Relaxed structures: AlSb/Hg0.0625Zn0.8125Mg0.125Te on AlSb(110)

Each layer is strained to the substrate's lattice, and an alloy is one quasirandom cell.

Bulk Hg0.0625Zn0.8125Mg0.125Te, strained in its (110) plane (1 Hg, 2 Mg, 16 Te and 13 Zn atoms), relaxed in r2SCAN+rVV10:
32
Lattice="8.7186 0 0 0 12.33 0 0 0 8.7031" pbc="T T T"
Te 2.252 4.555 1.086
Mg 0.014 6.181 1.088
Zn 4.337 6.184 1.108
Te 2.275 10.675 1.093
Te 6.431 10.697 1.089
Hg 0.006 12.31 1.107
Zn 4.337 12.304 1.113
Te 6.462 4.627 1.167
Te 4.359 1.521 3.278
Zn 2.216 3.088 3.294
Zn 6.502 3.091 3.303
Te 4.349 7.706 3.278
Te 0.005 7.794 3.323
Zn 2.206 9.239 3.295
Zn 6.509 9.246 3.299
Te 8.717 1.637 3.366
Te 2.197 4.652 5.439
Te 6.537 4.72 5.379
Zn 0.024 6.197 5.416
Zn 4.348 6.188 5.428
Te 2.191 10.785 5.425
Te 6.533 10.811 5.437
Zn 0.02 12.302 5.416
Zn 4.346 12.304 5.424
Te 0.076 1.569 7.503
Te 0.001 7.778 7.536
Te 4.288 1.444 7.615
Zn 2.223 3.084 7.584
Mg 6.502 3.083 7.597
Te 4.359 7.683 7.607
Zn 2.21 9.238 7.577
Zn 6.509 9.244 7.579

A superlattice of the two layers (32 Al, 2 Hg, 4 Mg, 32 Sb, 32 Te and 26 Zn atoms), relaxed in r2SCAN:
128
Lattice="8.7186 0 0 0 12.33 0 0 0 34.8435" pbc="T T T"
Sb 2.18 4.673 1.05
Sb 6.54 10.82 1.048
Sb 6.54 4.714 1.109
Al 0.004 6.205 1.135
Al 4.357 6.206 1.126
Sb 2.181 10.793 1.076
Al 0.014 12.322 1.136
Al 4.347 12.324 1.123
Sb 4.363 1.626 3.238
Sb 8.717 1.629 3.243
Al 2.182 3.17 3.248
Al 6.539 3.184 3.27
Sb 0.006 7.799 3.267
Sb 4.356 7.796 3.263
Al 2.183 9.334 3.291
Al 6.539 9.335 3.258
Al 4.364 0.088 5.428
Al 8.717 0.087 5.425
Sb 2.182 4.699 5.439
Al -0.001 6.239 5.434
Al 4.362 6.238 5.433
Sb 6.54 10.872 5.441
Sb 6.54 4.696 5.464
Sb 2.182 10.883 5.457
Sb 0.001 1.627 7.603
Sb 4.361 1.622 7.614
Al 2.183 3.164 7.622
Al 6.539 3.163 7.64
Sb 0.002 7.789 7.608
Sb 4.36 7.786 7.61
Al 2.182 9.33 7.628
Al 6.539 9.329 7.621
Al 0.002 0.079 9.77
Al 4.36 0.08 9.793
Sb 2.181 4.706 9.804
Sb 6.54 4.71 9.812
Al 0.002 6.248 9.785
Al 4.36 6.25 9.792
Sb 2.18 10.87 9.808
Sb 6.541 10.87 9.803
Sb 0.001 1.618 11.943
Sb 4.36 1.629 11.969
Al 2.178 3.166 11.987
Al 6.543 3.165 11.988
Sb 0.001 7.784 11.963
Sb 4.36 7.803 11.963
Al 2.175 9.332 11.99
Al 6.546 9.332 11.989
Al 0.001 0.069 14.109
Al 4.359 0.087 14.142
Al 4.36 6.267 14.137
Sb 2.188 4.726 14.163
Sb 6.533 4.728 14.157
Al 0.001 6.273 14.16
Sb 2.189 10.871 14.177
Sb 6.531 10.872 14.179
Sb 0 1.712 16.192
Al 2.239 3.126 16.295
Al 6.479 3.125 16.282
Sb 0.001 7.788 16.333
Al 2.199 9.261 16.307
Al 6.522 9.261 16.311
Sb 4.36 1.535 16.369
Sb 4.36 7.715 16.362
Hg 8.717 0.096 18.353
Mg 0.001 6.119 18.522
Zn 4.36 6.179 18.47
Zn 4.36 12.324 18.48
Te 2.262 4.51 18.583
Te 6.459 4.51 18.558
Te 2.26 10.688 18.561
Te 6.46 10.682 18.572
Te 4.361 1.428 20.74
Zn 6.512 2.974 20.739
Te 4.355 7.614 20.719
Zn 2.21 9.153 20.725
Zn 6.512 9.154 20.747
Te 0.001 1.523 20.815
Zn 2.209 2.971 20.772
Te 0.007 7.699 20.782
Te 6.537 4.638 22.792
Te 2.194 4.57 22.893
Zn 0.024 6.118 22.888
Zn 4.346 6.107 22.881
Te 2.192 10.694 22.867
Te 6.532 10.72 22.886
Zn 0.019 12.211 22.875
Zn 4.347 12.218 22.888
Te 0.068 1.479 24.965
Zn 2.215 2.992 25.031
Mg 6.503 3.004 25.014
Te 8.718 7.686 25.013
Zn 2.208 9.15 25.016
Zn 6.509 9.155 25.022
Te 4.292 1.367 25.068
Te 4.358 7.595 25.062
Te 2.243 4.468 27.234
Te 2.272 10.592 27.236
Te 6.429 10.609 27.235
Te 6.468 4.534 27.297
Mg 0.012 6.096 27.271
Zn 4.336 6.086 27.26
Zn 4.337 12.221 27.265
Hg 8.718 12.231 27.286
Te 4.356 1.432 29.431
Zn 2.214 3 29.436
Zn 6.498 3.004 29.44
Te 4.346 7.608 29.433
Zn 2.205 9.151 29.433
Zn 6.504 9.156 29.437
Te 0.002 7.704 29.508
Te 8.715 1.554 29.553
Te 6.531 4.624 31.521
Te 2.183 4.556 31.582
Zn 0.018 6.095 31.599
Zn 4.337 6.092 31.594
Te 2.183 10.687 31.569
Te 6.532 10.716 31.572
Zn 0.016 12.199 31.587
Zn 4.34 12.203 31.573
Te 0.083 1.434 33.74
Te 4.277 1.444 33.719
Te 4.359 7.689 33.73
Te 8.717 7.68 33.742
Mg 6.542 3.04 33.772
Zn 2.178 3.103 33.815
Zn 2.177 9.253 33.818
Zn 6.54 9.26 33.805
